Relaxed crystal structures

Cu2SnBr6 (R-3), relaxed in optB86b-vdW:
{"group": "R-3", "cell": {"a": 6.706, "c": 18.871}, "sites": [["Cu", "6c", 0, 0, 0.26], ["Sn", "3a", 0, 0, 0], ["Br", "18f", 0.0196, 0.3373, 0.083]]}

BiSnBr (P3m1), relaxed in optB86b-vdW:
{"group": "P3m1", "cell": {"a": 4.556, "c": 6.467}, "sites": [["Sn", "1a", 0, 0, 0.196], ["Bi", "1b", "1/3", "2/3", -0.0083], ["Br", "1a", 0, 0, 0.5991]]}

Bi2Sn2Te5 (P-3m1), relaxed in optB86b-vdW:
{"group": "P-3m1", "cell": {"a": 4.445, "c": 17.627}, "sites": [["Te", "1a", 0, 0, 0], ["Sn", "2d", "1/3", "2/3", 0.1061], ["Te", "2d", "2/3", "1/3", 0.2106], ["Bi", "2c", 0, 0, 0.3265], ["Te", "2d", "1/3", "2/3", 0.4234]]}

Sn2Sb2Te5 (P-3m1), relaxed in optB86b-vdW:
{"group": "P-3m1", "cell": {"a": 4.386, "c": 17.494}, "sites": [["Te", "1a", 0, 0, 0], ["Sn", "2d", "1/3", "2/3", 0.1087], ["Te", "2d", "2/3", "1/3", 0.2155], ["Sb", "2c", 0, 0, 0.3279], ["Te", "2d", "1/3", "2/3", 0.4229]]}

Sn2Sb2Po5 (P-3m1), relaxed in optB86b-vdW:
{"group": "P-3m1", "cell": {"a": 4.497, "c": 17.709}, "sites": [["Po", "1a", 0, 0, 0], ["Sn", "2d", "1/3", "2/3", 0.1092], ["Po", "2d", "2/3", "1/3", 0.217], ["Sb", "2c", 0, 0, 0.33], ["Po", "2d", "1/3", "2/3", 0.4275]]}

Bi4SnTe4 (P-3m1), relaxed in optB86b-vdW:
{"group": "P-3m1", "cell": {"a": 4.472, "c": 17.786}, "sites": [["Sn", "1a", 0, 0, 0], ["Te", "2d", "1/3", "2/3", 0.1035], ["Bi", "2d", "2/3", "1/3", 0.2165], ["Te", "2c", 0, 0, 0.3126], ["Bi", "2d", "1/3", "2/3", 0.4533]]}

Sn2Sb2PoTe4 (P-3m1), relaxed in optB86b-vdW:
{"group": "P-3m1", "cell": {"a": 4.416, "c": 17.472}, "sites": [["Po", "1a", 0, 0, 0], ["Sn", "2d", "1/3", "2/3", 0.1134], ["Te", "2d", "2/3", "1/3", 0.2192], ["Sb", "2c", 0, 0, 0.3311], ["Te", "2d", "1/3", "2/3", 0.4256]]}

Rb2TlSn3I9 (P4/mmm), relaxed in optB86b-vdW:
{"group": "P4/mmm", "cell": {"a": 6.137, "c": 18.421}, "sites": [["Tl", "1c", 0.5, 0.5, 0], ["Rb", "2h", 0.5, 0.5, 0.3319], ["Sn", "2g", 0, 0, 0.1654], ["Sn", "1b", 0, 0, 0.5], ["I", "1a", 0, 0, 0], ["I", "2g", 0, 0, 0.3327], ["I", "4i", 0, 0.5, 0.1608], ["I", "2e", 0, 0.5, 0.5]]}

Bi2Sn2PoTe4 (P-3m1), relaxed in optB86b-vdW:
{"group": "P-3m1", "cell": {"a": 4.47, "c": 17.693}, "sites": [["Po", "1a", 0, 0, 0], ["Sn", "2d", "1/3", "2/3", 0.1103], ["Te", "2d", "2/3", "1/3", 0.2137], ["Bi", "2c", 0, 0, 0.3286], ["Te", "2d", "1/3", "2/3", 0.4244]]}

Bi2Sn2Te5 (P-3m1), relaxed in optB86b-vdW:
{"group": "P-3m1", "cell": {"a": 4.424, "c": 17.977}, "sites": [["Te", "1a", 0, 0, 0], ["Bi", "2d", "1/3", "2/3", 0.1127], ["Te", "2d", "2/3", "1/3", 0.2093], ["Sn", "2c", 0, 0, 0.3372], ["Te", "2d", "1/3", "2/3", 0.424]]}
